Relaxed structures from a DFT study of In on Al's site in ScAl7N8 (Cm)

They can include metastable forms and reference structures, such as a clean host or a free molecule. Learned potentials proposed many of the starting structures, and made any amorphous part.

A periodic cell (Al27InN32Sc4), relaxed in r2SCAN:
64
Lattice="-5.0116 6.3218 5.4805 5.0116 6.3218 -5.4805 -5.0257 6.3218 -5.484" pbc="T T T"
Al 0.066 11.031 -8.227
N -0.639 9.493 -7.423
Al -2.525 9.454 -7.338
In -2.472 12.644 -7.311
N -0.343 12.645 -7.293
Al 0.026 6.323 -5.462
N 1.982 6.324 -5.461
Al -4.991 9.486 -5.46
N -3.04 9.49 -5.474
Sc -0.015 9.49 -5.484
N 2.057 9.506 -5.504
Al -4.991 15.803 -5.46
N -3.04 15.799 -5.476
N -3.045 12.646 -5.293
Al -2.476 7.887 -4.563
Al 2.542 7.949 -4.569
N -0.609 7.81 -4.524
N -5.608 7.998 -4.494
N -5.613 10.953 -4.483
Al -2.477 11.067 -4.498
N -0.587 11.163 -4.489
Al -2.477 14.223 -4.498
N -5.613 14.337 -4.482
N -5.608 17.291 -4.493
N 1.862 4.604 -2.823
Al -0.015 4.732 -2.762
Al -0.014 7.912 -2.762
N 1.862 8.041 -2.822
N -3.048 4.715 -2.747
Al -4.946 7.936 -2.748
N -3.047 7.933 -2.748
Al -4.987 11.041 -2.732
N -3.084 11.036 -2.699
Al 0.03 11.087 -2.728
Al -4.987 14.248 -2.731
N -3.083 14.25 -2.699
N -0.616 6.323 -1.964
Al -2.521 6.324 -1.857
Al -7.535 9.514 -1.859
N -5.649 9.474 -1.943
N -0.639 12.645 -1.942
N -0.536 3.148 -1.819
Al -2.437 3.163 -1.825
Al -2.435 9.482 -1.823
N -0.534 9.497 -1.819
Al -7.457 12.645 -1.829
N -5.539 12.644 -1.832
Al -2.518 12.643 -1.839
N -2.981 6.322 0.028
Sc -0.067 6.323 0.014
Sc -5.027 9.477 -0.004
N -2.955 9.461 -0.022
N -7.988 12.644 -0.014
Sc -0.021 12.644 -0.004
Al -4.924 6.322 0.052
Al -2.469 11.02 0.911
Al -7.487 11.08 0.918
Al -2.46 4.719 0.955
N -5.598 7.803 0.991
Al -2.46 7.926 0.954
N -5.62 11.158 0.956
N -3.075 4.778 2.761
Al -4.981 7.881 2.752
N -3.074 7.868 2.76

A periodic cell (Al27InN32Sc4, charge +2), relaxed in r2SCAN:
64
Lattice="-5.0116 6.3218 5.4805 5.0116 6.3218 -5.4805 -5.0257 6.3218 -5.484" pbc="T T T"
Al 0.075 11.021 -8.241
N -0.671 9.513 -7.415
N -0.188 12.641 -7.249
Al -2.45 9.24 -7.15
In -2.226 12.638 -6.978
Sc 0.027 9.488 -5.472
N 2.093 9.466 -5.451
Al -5.007 9.486 -5.448
N -3.058 9.486 -5.433
Al -5.007 15.797 -5.449
N -3.059 15.796 -5.433
N -3.081 12.641 -5.136
Al 2.559 7.81 -4.676
N -0.625 7.807 -4.56
Al -2.482 7.866 -4.522
N -5.615 7.972 -4.495
N -5.597 10.939 -4.465
N -0.581 11.146 -4.49
N -5.596 14.344 -4.465
N -5.615 17.311 -4.495
Al -2.471 11.032 -4.437
Al -2.47 14.251 -4.438
N 1.707 5.462 -3.072
N 1.708 7.179 -3.071
Al -0.107 4.859 -2.782
Al -0.105 7.78 -2.782
Al -4.938 7.94 -2.76
N -3.057 4.699 -2.722
N -3.058 7.94 -2.722
Al -4.968 11.036 -2.732
N -3.072 10.996 -2.673
Al 0.022 11.061 -2.728
Al -4.968 14.247 -2.732
N -3.072 14.287 -2.673
N -0.613 12.642 -1.968
N -0.761 6.32 -1.9
N -5.683 9.448 -1.934
N -5.554 12.641 -1.864
Al -2.493 12.642 -1.924
Al -2.4 3.177 -1.802
N -0.46 3.21 -1.84
Al -2.615 6.32 -1.8
N -0.46 9.429 -1.84
Al -2.4 9.462 -1.802
Al -7.452 12.641 -1.829
Al -7.462 9.718 -1.67
N -3.039 12.642 -0.167
Sc -0.103 6.32 0.026
Sc -4.984 9.473 0.008
N -2.918 9.495 0.03
N -7.975 12.641 -0.015
Al -4.98 12.641 -0.031
Al -4.848 6.319 0.137
N -2.957 6.32 0.109
Al -2.452 11.151 0.804
N -5.636 11.153 0.92
Al -2.426 4.693 0.98
N -5.592 7.815 0.991
Al -2.426 7.946 0.981
Al -7.493 11.094 0.958
N -3.084 4.75 2.77
Al -4.989 7.9 2.752
N -3.084 7.888 2.77
Sc -5.006 6.319 5.451

A periodic cell (Al27InN32Sc4, charge -2), relaxed in r2SCAN:
64
Lattice="-5.0116 6.3218 5.4805 5.0116 6.3218 -5.4805 -5.0257 6.3218 -5.484" pbc="T T T"
Al 0.101 11.06 -8.197
N -0.63 9.5 -7.416
In -2.391 12.644 -7.421
Al -2.532 9.483 -7.346
Al -2.532 15.806 -7.346
Al 0.034 6.323 -5.477
N 1.99 6.323 -5.47
Sc 4.974 6.323 -5.456
Al -4.978 9.481 -5.459
N -3.035 9.51 -5.492
Sc 0.006 9.506 -5.476
N 2.075 9.514 -5.511
Al -4.978 15.809 -5.458
N -3.036 15.779 -5.492
N -3.122 12.645 -5.292
N -0.626 7.807 -4.576
Al -2.478 7.909 -4.592
Al 2.54 7.945 -4.536
N -5.597 8.006 -4.474
N -5.583 10.929 -4.47
Al -2.486 11.099 -4.521
N -0.577 11.18 -4.474
Al -2.486 14.19 -4.52
N -5.583 14.361 -4.47
N -5.597 17.284 -4.474
N 1.716 4.475 -2.9
N 1.717 8.169 -2.899
N -2.987 4.618 -2.81
Al -0.097 4.729 -2.778
Al -0.097 7.916 -2.778
N -2.987 8.028 -2.81
Al -4.91 7.907 -2.717
Al -4.97 11.036 -2.729
N -3.073 11.057 -2.697
Al 0.044 11.08 -2.713
N -3.073 14.232 -2.697
Al -4.969 14.253 -2.729
N -0.713 6.322 -1.99
N -5.641 9.467 -1.936
N -0.622 12.645 -1.925
Al -2.428 3.14 -1.831
N -0.55 3.123 -1.795
Al -2.703 6.323 -1.849
Al -2.428 9.506 -1.83
N -0.549 9.523 -1.796
Al -7.453 12.645 -1.821
N -5.536 12.645 -1.841
Al -2.503 12.644 -1.841
N -4.665 6.323 -1.738
Sc -0.132 6.323 -0.015
Sc -5.006 9.461 0.005
N -2.937 9.453 -0.03
N -8.007 12.645 -0.015
Al -4.802 6.323 0.103
N -2.842 6.323 0.166
Al -2.472 11.023 0.944
Al -7.49 11.059 0.889
N -5.638 11.161 0.904
Al -2.418 4.697 0.995
N -5.588 7.787 1.007
Al -2.418 7.948 0.994
N -3.062 4.781 2.787
Al -4.967 7.888 2.767
N -3.062 7.865 2.787

A periodic cell (Al27InN32Sc4, charge -1, atomic moments summing to 0.6 μB), relaxed in r2SCAN:
64
Lattice="-5.0116 6.3218 5.4805 5.0116 6.3218 -5.4805 -5.0257 6.3218 -5.484" pbc="T T T"
Al 0.09 11.031 -8.214
N -0.627 9.488 -7.417
In -2.396 12.644 -7.421
Al -2.522 9.448 -7.339
N -0.069 12.645 -7.241
Al 0.034 6.323 -5.467
N 1.987 6.323 -5.473
Sc 4.976 6.323 -5.459
Al -4.978 9.489 -5.462
N -3.03 9.497 -5.479
Sc 0.005 9.494 -5.476
N 2.075 9.505 -5.504
Al -4.978 15.8 -5.462
N -3.03 15.793 -5.479
N -3.034 12.645 -5.335
Al -2.477 7.894 -4.571
N -0.618 7.807 -4.546
Al 2.551 7.938 -4.541
N -5.59 8.015 -4.483
N -5.588 10.954 -4.483
Al -2.469 11.083 -4.515
N -0.572 11.167 -4.475
Al -2.468 14.206 -4.515
N -5.588 14.335 -4.483
N -5.59 17.275 -4.483
N 1.785 4.505 -2.858
N 1.785 8.141 -2.858
N -3.02 4.681 -2.765
Al -0.051 4.726 -2.768
Al -0.051 7.919 -2.768
N -3.02 7.965 -2.764
Al -4.921 7.936 -2.734
Al -4.974 11.045 -2.732
N -3.073 11.046 -2.706
Al 0.044 11.084 -2.716
Al -4.974 14.244 -2.732
N -3.074 14.243 -2.706
N -0.658 6.323 -1.977
Al -7.532 9.519 -1.858
N -5.638 9.48 -1.937
N -0.627 12.645 -1.927
N -0.544 3.134 -1.806
Al -2.431 3.151 -1.823
Al -2.596 6.323 -1.848
Al -2.43 9.495 -1.824
N -0.543 9.511 -1.806
Al -7.451 12.645 -1.82
N -5.534 12.644 -1.833
Al -2.507 12.645 -1.844
Sc -0.059 6.322 -0.015
Sc -5.006 9.474 0.005
N -2.936 9.463 -0.023
N -8 12.645 -0.011
Al -4.862 6.323 0.092
N -2.92 6.323 0.078
Al -2.461 11.029 0.94
Al -7.488 11.074 0.91
N -5.63 11.161 0.934
Al -2.432 4.712 0.967
N -5.584 7.8 1.005
Al -2.432 7.934 0.967
N -3.061 4.79 2.767
Al -4.968 7.884 2.765
N -3.062 7.855 2.768

A periodic cell (Al27InN32Sc4), relaxed in r2SCAN:
64
Lattice="-5.0116 6.3218 5.4805 5.0116 6.3218 -5.4805 -5.0257 6.3218 -5.484" pbc="T T T"
Al 0.021 11.045 -8.191
N -0.645 9.471 -7.423
Al -2.524 9.478 -7.325
Al -2.456 12.643 -7.301
N -0.543 12.641 -7.294
Al -2.524 15.805 -7.325
N 2.208 6.321 -5.471
Al -4.988 9.475 -5.465
N -3.056 9.491 -5.476
Sc -0.011 9.494 -5.482
N 2.065 9.463 -5.474
N -2.969 12.641 -5.48
Al -4.986 15.809 -5.465
N -3.054 15.794 -5.476
Al -2.474 14.209 -4.55
Al -2.526 7.91 -4.519
Al 2.607 7.932 -4.52
N -5.558 8.005 -4.472
N -5.615 10.948 -4.525
Al -2.473 11.074 -4.548
N -0.596 11.161 -4.504
N -5.615 14.337 -4.525
N -5.56 17.277 -4.472
N -0.67 7.943 -4.391
Al -4.997 11.026 -2.779
Al 0.029 11.07 -2.75
Al -4.997 14.258 -2.78
N -3.097 4.724 -2.693
Al 0.027 4.732 -2.692
N 1.939 4.757 -2.726
Al -4.992 7.917 -2.71
N -3.099 7.917 -2.695
Al 0.025 7.907 -2.691
N 1.937 7.884 -2.728
N -3.082 11.05 -2.73
N -3.082 14.234 -2.732
N -5.611 12.642 -2.023
N -0.588 12.642 -1.972
N -0.621 6.319 -1.931
N -5.656 9.492 -1.941
Al -7.503 12.643 -1.869
Al -2.455 12.642 -1.876
N -0.529 3.137 -1.805
Al -2.44 3.152 -1.819
Al -2.51 6.321 -1.833
Al -2.44 9.487 -1.819
N -0.528 9.504 -1.805
Al -4.986 6.321 0.028
N -3.033 6.319 0.022
Sc -0.014 6.321 0.012
Sc -5.022 9.47 -0.001
N -2.946 9.499 0.006
N -7.966 12.642 -0.01
In -4.98 12.641 -0.003
Sc -0.047 12.641 -0.006
Al -2.465 4.718 0.939
Al -2.465 7.922 0.937
N -5.608 7.802 0.977
Al -2.406 11.031 0.96
Al -7.538 11.053 0.962
N -5.682 11.018 1.089
N -3.089 4.736 2.742
Al -4.983 7.892 2.73
N -3.089 7.904 2.74

A periodic cell (Al27InN32Sc4, charge +2), relaxed in r2SCAN:
64
Lattice="-5.0116 6.3218 5.4805 5.0116 6.3218 -5.4805 -5.0257 6.3218 -5.484" pbc="T T T"
Al 0.035 11.053 -8.153
Al -2.499 9.469 -7.331
N -0.603 9.469 -7.346
Al -2.432 12.645 -7.29
N -0.539 12.644 -7.294
N -2.962 9.433 -5.455
N 1.961 9.414 -5.485
Al -4.948 9.456 -5.491
N -2.94 12.644 -5.471
Al -4.948 15.832 -5.492
N -2.961 15.857 -5.455
Sc -0.123 9.312 -5.391
Sc -5.021 12.645 -5.319
N -5.647 10.876 -4.557
Al -2.446 11.065 -4.563
N -0.562 11.089 -4.559
Al -2.446 14.224 -4.562
N -5.648 14.413 -4.557
Al -2.656 7.779 -4.516
N -5.526 8.018 -4.457
Al 2.643 7.958 -4.501
N -5.526 17.271 -4.458
N -0.752 5.449 -4.273
N -0.751 7.198 -4.274
Al -5.003 10.973 -2.839
Al 0.063 11.049 -2.794
N -3.085 11.056 -2.758
N -3.085 14.234 -2.758
Al -5.003 14.316 -2.839
N -3.084 4.745 -2.68
N 1.942 4.759 -2.722
Al -4.976 7.914 -2.673
N -3.084 7.9 -2.68
N 1.942 7.887 -2.723
Al 0.05 4.844 -2.578
Al 0.05 7.802 -2.578
N -5.652 12.644 -2.19
N -0.539 12.645 -2.075
Al -2.368 12.645 -1.994
N -0.534 3.171 -1.866
Al -7.511 9.499 -1.851
N -5.615 9.498 -1.866
N -0.534 9.475 -1.866
Al -7.556 12.645 -1.912
Al -2.473 3.152 -1.824
Al -2.507 6.323 -1.767
Al -2.474 9.493 -1.823
N -0.617 6.323 -1.725
In -4.663 12.644 -0.393
N -8.11 12.645 -0.099
Sc -0.154 12.644 -0.052
Al -4.98 6.323 0.016
N -3.051 9.553 -0.004
N -2.621 12.645 -0.035
N -3.051 6.323 0.052
Sc -5.136 9.654 0.089
Al -2.505 4.688 0.908
N -5.574 7.877 0.922
Al -2.505 7.957 0.908
Al -2.369 11.009 0.979
Al -7.668 11.188 0.965
N -3.073 4.714 2.717
Al -4.948 7.919 2.687
N -3.073 7.932 2.717

A periodic cell (Al27InN32Sc4, charge -2), relaxed in r2SCAN:
64
Lattice="-5.0116 6.3218 5.4805 5.0116 6.3218 -5.4805 -5.0257 6.3218 -5.484" pbc="T T T"
Al 0.035 11.043 -8.163
N -0.659 9.472 -7.425
Al -2.527 9.471 -7.332
Al -2.472 12.641 -7.286
N -0.553 12.641 -7.288
Al -4.948 9.422 -5.504
Sc -0.018 9.374 -5.476
N 2.065 9.438 -5.469
N -3.034 9.471 -5.491
N -2.999 12.642 -5.47
N -3.029 15.815 -5.49
Al -4.946 15.859 -5.494
N 2.541 6.318 -5.415
Sc -5.099 12.642 -5.297
N -5.614 10.819 -4.594
Al -2.474 11.063 -4.567
N -0.596 11.132 -4.565
Al -2.474 14.219 -4.567
N -5.611 14.461 -4.584
Al -2.541 7.878 -4.517
Al 2.664 7.929 -4.499
N -5.488 8.006 -4.444
N -5.486 17.276 -4.44
N -0.721 7.932 -4.288
Al -5.025 11.016 -2.828
N -3.089 11.037 -2.755
Al -0.012 11.061 -2.797
N -3.085 14.246 -2.758
Al -5.023 14.258 -2.81
N -3.089 4.738 -2.666
N 1.942 4.757 -2.714
Al -4.979 7.917 -2.685
N -3.095 7.904 -2.661
N 1.942 7.884 -2.712
Al 0.022 4.751 -2.649
Al 0.021 7.893 -2.638
N -5.869 12.634 -2.648
N -0.616 12.642 -2.055
Al -7.565 12.64 -1.975
Al -7.538 9.492 -1.851
N -5.668 9.491 -1.944
Al -2.446 3.143 -1.813
N -0.541 3.113 -1.814
Al -2.48 6.321 -1.8
N -0.594 6.319 -1.819
Al -2.446 9.497 -1.808
N -0.54 9.53 -1.803
Al -2.51 12.643 -1.837
N -7.977 12.644 -0.073
In -4.969 12.662 -0.131
Al -4.976 6.318 0.02
N -3.02 6.319 0.042
N -2.948 9.524 0.016
Sc -5.03 9.58 0.006
Sc -0.145 12.639 -0.04
N -5.608 7.828 0.915
Al -2.447 4.697 0.952
Al -2.445 7.941 0.953
Al -2.346 11.033 0.983
Al -7.544 11.09 0.958
N -5.715 11.054 1.167
N -3.156 4.686 2.715
Al -5.022 7.9 2.682
N -3.154 7.952 2.716

A periodic cell (Al27InN32Sc4, charge -4), relaxed in r2SCAN:
64
Lattice="-5.0116 6.3218 5.4805 5.0116 6.3218 -5.4805 -5.0257 6.3218 -5.484" pbc="T T T"
Al 0.006 11.074 -8.156
N -0.718 9.559 -7.449
Al -2.55 9.491 -7.329
Al -2.492 12.643 -7.261
N -0.578 12.643 -7.27
Al -2.55 15.795 -7.329
N 2.506 6.321 -5.461
Sc -0.028 9.221 -5.511
Al -4.955 9.401 -5.466
N -3.043 9.451 -5.486
N -3.043 15.834 -5.486
Al -4.954 15.885 -5.465
N 2.071 9.448 -5.445
N -3.002 12.643 -5.447
Sc -5.114 12.642 -5.147
Al -2.452 11.044 -4.578
N -0.582 11.105 -4.589
Al -2.451 14.241 -4.578
Al -2.537 7.863 -4.492
Al 2.631 7.917 -4.509
N -5.593 10.773 -4.532
N -5.593 14.513 -4.532
N -5.507 7.959 -4.443
N -5.508 17.327 -4.443
N -0.761 7.915 -4.195
N -5.942 12.643 -2.866
N -3.054 11.024 -2.778
Al -0.025 11.041 -2.822
N -3.053 14.262 -2.779
N 1.91 4.778 -2.706
Al -5.006 7.89 -2.675
N 1.91 7.864 -2.706
Al -5.04 11.016 -2.681
Al -5.039 14.271 -2.681
N -3.124 4.75 -2.631
Al -0.006 4.767 -2.583
N -3.124 7.893 -2.632
Al -0.006 7.873 -2.586
N -0.612 12.642 -2.089
N -5.729 9.406 -1.97
Al -7.555 12.643 -1.979
Al -2.491 12.643 -1.886
Al -2.454 3.146 -1.793
N -0.545 3.102 -1.77
Al -2.486 6.322 -1.755
Al -2.453 9.496 -1.793
N -0.545 9.539 -1.771
N -0.606 6.321 -1.712
In -4.917 12.642 -0.372
N -7.991 12.643 -0.074
Sc -0.144 12.643 -0.074
Al -4.984 6.321 0.038
N -2.94 9.517 0.035
Sc -5.04 9.745 -0.03
N -3.024 6.322 0.077
N -5.593 7.858 0.891
Al -2.424 4.696 0.988
Al -2.424 7.947 0.989
Al -2.381 11.047 0.972
Al -7.551 11.1 0.989
N -5.777 11.041 1.29
N -3.171 4.68 2.737
Al -5.037 7.922 2.658
N -3.172 7.962 2.737

A periodic cell (Al27InN32Sc4, charge -4, atomic moments summing to 1 μB), relaxed in r2SCAN:
64
Lattice="-5.0116 6.3218 5.4805 5.0116 6.3218 -5.4805 -5.0257 6.3218 -5.484" pbc="T T T"
Al 0.021 11.07 -8.17
N -0.682 9.53 -7.46
Al -2.526 9.462 -7.32
Al -2.483 12.643 -7.256
N -0.568 12.643 -7.277
N -3.072 6.321 -5.456
Sc -0.057 9.259 -5.507
Al -4.943 9.383 -5.486
N -3.026 9.453 -5.476
N -3.026 15.833 -5.476
Al -4.943 15.902 -5.486
N 2.492 6.321 -5.412
N 2.044 9.446 -5.442
N -2.992 12.643 -5.439
Sc -5.112 12.642 -5.168
N -5.607 10.759 -4.587
Al -2.454 11.05 -4.563
N -0.58 11.106 -4.581
Al -2.454 14.236 -4.563
N -5.607 14.526 -4.587
Al -2.535 7.849 -4.485
Al 2.626 7.922 -4.49
N -5.521 7.979 -4.44
N -5.522 17.307 -4.44
N -0.734 7.894 -4.209
N -5.886 12.643 -2.974
Al -5.036 11.007 -2.779
N -3.077 11.015 -2.768
Al -0.01 11.067 -2.808
Al -5.036 14.278 -2.778
N -3.078 14.271 -2.768
N 1.924 4.762 -2.682
Al -4.99 7.893 -2.689
N 1.924 7.88 -2.681
N -3.109 4.744 -2.629
Al 0.008 4.762 -2.585
N -3.109 7.898 -2.629
Al 0.008 7.879 -2.585
N -0.665 12.643 -2.091
N -5.693 9.434 -1.98
Al -7.432 12.643 -1.901
Al -2.456 3.146 -1.784
N -0.544 3.092 -1.787
Al -2.478 6.321 -1.762
Al -7.537 9.502 -1.84
Al -2.455 9.496 -1.784
N -0.543 9.549 -1.787
Al -2.557 12.643 -1.842
N -0.601 6.321 -1.731
In -5.07 12.643 -0.311
Sc -0.178 12.643 -0.072
Al -4.98 6.321 0.031
N -2.968 9.518 0.038
Sc -5.068 9.705 -0.026
N -3.031 6.321 0.067
N -5.592 7.858 0.899
Al -2.434 4.703 0.985
Al -2.434 7.939 0.985
Al -2.386 11.041 0.991
Al -7.547 11.115 0.995
N -5.746 11.07 1.271
Al -5.021 7.897 2.672
N -3.15 4.71 2.752
N -3.15 7.932 2.752

A periodic cell (Al27InN32Sc4, charge -3, atomic moments summing to 0.5 μB), relaxed in r2SCAN:
64
Lattice="-5.0116 6.3218 5.4805 5.0116 6.3218 -5.4805 -5.0257 6.3218 -5.484" pbc="T T T"
Al 0.025 11.061 -8.165
N -0.686 9.518 -7.445
Al -2.536 9.482 -7.336
Al -2.478 12.642 -7.272
N -0.562 12.642 -7.283
Al -2.535 15.801 -7.336
Sc -0.016 9.292 -5.501
Al -4.945 9.409 -5.488
N 2.074 9.442 -5.461
N -3.031 9.457 -5.493
N -3 12.642 -5.458
N -3.031 15.827 -5.493
Al -4.945 15.875 -5.488
N 2.52 6.321 -5.445
Sc -5.109 12.642 -5.209
N -5.597 10.789 -4.564
Al -2.457 11.052 -4.579
N -0.582 11.113 -4.585
Al -2.457 14.232 -4.579
N -5.597 14.496 -4.564
Al -2.532 7.864 -4.511
Al 2.655 7.923 -4.508
N -5.491 7.977 -4.449
N -5.49 17.307 -4.448
N -0.733 7.906 -4.25
Al -5.022 11.012 -2.757
N -3.065 11.029 -2.773
Al -0.014 11.049 -2.817
N -5.901 12.642 -2.792
Al -5.022 14.273 -2.757
N -3.065 14.256 -2.774
N -3.102 4.744 -2.652
N 1.932 4.77 -2.715
Al -4.987 7.901 -2.685
N -3.102 7.897 -2.652
N 1.931 7.87 -2.715
Al 0.013 4.763 -2.617
Al 0.012 7.877 -2.617
N -0.611 12.642 -2.081
N -5.697 9.444 -1.964
Al -7.556 12.642 -1.993
Al -2.497 12.642 -1.87
Al -2.443 3.145 -1.806
N -0.537 3.108 -1.796
Al -2.476 6.321 -1.779
N -0.594 6.32 -1.759
Al -2.443 9.495 -1.806
N -0.537 9.532 -1.796
In -4.926 12.642 -0.253
N -7.976 12.642 -0.089
Sc -0.137 12.642 -0.066
Al -4.976 6.32 0.026
N -2.937 9.521 0.019
Sc -5.028 9.67 -0.02
N -3.018 6.32 0.057
N -5.593 7.849 0.895
Al -2.43 4.694 0.965
Al -2.43 7.946 0.965
Al -2.357 11.039 0.972
Al -7.543 11.098 0.97
N -5.745 11.054 1.231
N -3.159 4.68 2.72
Al -5.026 7.913 2.663
N -3.159 7.96 2.72

A periodic cell (Al27InN32Sc4, charge -1, atomic moments summing to 0.6 μB), relaxed in r2SCAN:
64
Lattice="-5.0116 6.3218 5.4805 5.0116 6.3218 -5.4805 -5.0257 6.3218 -5.484" pbc="T T T"
Al 0.006 11.044 -8.179
N -0.656 9.471 -7.42
Al -2.531 9.472 -7.329
Al -2.461 12.644 -7.309
N -0.551 12.644 -7.297
Al -2.532 15.803 -7.321
N 2.405 6.353 -5.463
Sc -0.014 9.439 -5.482
N -3.033 9.479 -5.475
N 2.064 9.461 -5.463
N -2.96 12.64 -5.485
Al -4.999 15.807 -5.488
N -3.082 15.783 -5.487
Al -4.963 9.475 -5.438
Sc -5.033 12.639 -5.439
Al -2.462 11.069 -4.558
Al -2.462 14.22 -4.558
Al -2.52 7.867 -4.531
Al 2.641 7.947 -4.506
N -5.605 10.939 -4.508
N -0.585 11.139 -4.532
N -5.619 14.349 -4.546
N -5.541 17.262 -4.465
N -0.655 7.85 -4.426
N -5.524 8.026 -4.443
Al 0.028 11.061 -2.773
Al -5.009 14.27 -2.8
N -3.13 4.722 -2.652
Al 0.008 4.718 -2.65
N 1.928 4.753 -2.73
Al -4.977 7.921 -2.692
N -3.082 7.906 -2.691
Al 0.019 7.879 -2.713
N 1.932 7.883 -2.729
Al -5.001 11.042 -2.732
N -3.07 11.047 -2.749
N -3.083 14.235 -2.736
N -5.691 12.684 -2.128
N -0.577 12.637 -2.02
N -0.617 6.317 -1.894
N -5.675 9.479 -1.94
Al -7.541 12.646 -1.875
Al -2.446 12.638 -1.879
Al -2.441 3.149 -1.808
N -0.529 3.114 -1.763
Al -2.506 6.313 -1.818
Al -2.44 9.488 -1.823
N -0.531 9.493 -1.835
In -4.949 12.486 -0.053
Al -4.987 6.326 0.025
N -3.033 6.314 0.032
N -2.916 9.486 0.004
Sc -5.011 9.57 -0.003
N -8.017 12.625 -0.019
Sc -0.131 12.65 -0.015
Al -2.456 4.714 0.945
N -5.597 7.822 0.948
Al -2.466 7.919 0.939
Al -2.397 11.033 0.949
Al -7.611 11.045 0.98
N -5.807 10.947 1.216
N -3.1 4.724 2.734
Al -4.993 7.9 2.709
N -3.11 7.918 2.731

A periodic cell (Al27InN32Sc4), relaxed in r2SCAN:
64
Lattice="-5.0116 6.3218 5.4805 5.0116 6.3218 -5.4805 -5.0257 6.3218 -5.484" pbc="T T T"
Al 0.019 11.008 -8.209
N -0.644 9.455 -7.437
Al -2.52 9.475 -7.338
Al -2.484 12.607 -7.286
Al -2.573 15.838 -7.301
N -0.594 12.477 -7.203
N -2.936 6.334 -5.485
Al 0.026 6.319 -5.472
Al -4.989 9.5 -5.505
N -3.034 9.483 -5.474
Sc -0.027 9.507 -5.502
N 2.033 9.505 -5.498
N -2.986 12.643 -5.462
Al -4.995 15.808 -5.436
N -3.062 15.807 -5.442
N -5.68 8.007 -4.669
Al -2.412 7.893 -4.559
Al 2.498 7.918 -4.576
N -0.534 7.818 -4.508
N -5.606 10.956 -4.491
Al -2.481 11.078 -4.529
N -0.607 11.145 -4.462
Al -2.479 14.209 -4.536
N -5.617 14.322 -4.491
N -5.609 17.302 -4.485
N -3.08 4.739 -2.726
N 1.928 4.739 -2.737
Al 0.035 4.762 -2.746
In -4.997 7.906 -2.72
N -2.886 7.917 -2.728
Al 0.036 7.887 -2.731
N 1.965 7.888 -2.72
N -3.086 11.043 -2.718
Al -4.993 11.083 -2.729
Al 0.027 11.088 -2.729
Al -4.987 14.241 -2.74
N -3.081 14.242 -2.723
N -0.528 3.177 -1.855
N -0.583 6.313 -1.928
N -5.728 9.639 -1.854
N -0.638 12.645 -1.947
Al -2.441 3.167 -1.832
Al -2.459 6.307 -1.833
Al -2.389 9.5 -1.814
N -0.481 9.496 -1.806
Al -2.515 12.645 -1.843
Al -7.454 12.652 -1.836
N -5.542 12.668 -1.838
N -3.026 6.321 0.014
Sc -0.017 6.323 0.017
Sc -5.016 9.501 0.022
N -2.937 9.484 -0.007
N -3.051 12.628 0.003
Al -4.988 6.292 0.063
Al -2.467 4.721 0.947
Al -2.468 7.918 0.943
Al -7.482 11.082 0.942
Al -2.462 11.054 0.941
N -5.608 7.801 0.978
N -5.608 11.174 0.99
N -3.092 4.778 2.749
Al -4.997 7.886 2.741
N -3.09 7.887 2.75
Sc -5.002 6.314 5.453

A periodic cell (Al27InN32Sc4, charge +2), relaxed in r2SCAN:
64
Lattice="-5.0116 6.3218 5.4805 5.0116 6.3218 -5.4805 -5.0257 6.3218 -5.484" pbc="T T T"
Al 0.023 10.91 -8.211
N -0.644 9.389 -7.414
Al -2.686 15.764 -7.419
Al -2.516 9.439 -7.335
Al -2.525 12.559 -7.282
N -0.642 12.315 -7.126
N -3.042 6.348 -5.458
N -3.036 9.483 -5.452
Sc -0.032 9.526 -5.484
N 2.033 9.521 -5.477
Al -4.962 9.655 -5.461
Sc -4.986 12.766 -5.523
N -2.948 15.811 -5.516
N 2.063 6.357 -5.438
N -2.942 12.643 -5.442
Al 0.019 12.588 -5.353
Al -4.945 15.849 -5.449
Al -2.383 7.889 -4.588
N -5.616 11.132 -4.584
N -0.514 7.793 -4.548
Al 2.375 7.983 -4.462
Al -2.464 11.083 -4.507
Al -2.446 14.209 -4.532
N -5.624 14.39 -4.497
N -5.576 17.359 -4.513
N -0.606 11.148 -4.391
N -5.777 8.474 -4.088
Al -4.972 11.109 -2.873
Al 0.053 4.683 -2.765
N -3.073 4.702 -2.734
N 1.937 4.687 -2.746
Al -0.045 7.844 -2.742
N 1.85 7.811 -2.682
N -2.708 7.888 -2.717
N -3.092 11.035 -2.698
Al 0.04 11.1 -2.671
Al -4.997 14.193 -2.742
N -3.079 14.217 -2.732
N -5.811 9.356 -2.574
In -4.703 7.559 -2.515
N -0.548 6.231 -1.959
N -0.604 12.664 -1.855
Al -2.45 3.13 -1.813
N -0.53 3.117 -1.781
Al -2.372 6.218 -1.812
Al -2.356 9.517 -1.799
N -0.461 9.487 -1.79
Al -7.491 12.63 -1.815
N -5.552 12.566 -1.813
Al -2.495 12.647 -1.835
Sc -5.125 9.483 -0.167
N -3.05 6.344 -0.014
N -3.037 9.498 -0.036
Al -4.928 12.618 0.011
Sc -0.11 0.168 0.1
Al -2.473 4.778 0.927
Al -2.489 7.941 0.928
Al -2.466 11.03 0.941
Al -7.485 11.096 0.932
N -5.58 11.103 0.936
N -5.562 7.86 0.964
N -3.084 4.768 2.741
N -3.074 7.862 2.748
Al -4.964 7.883 2.754
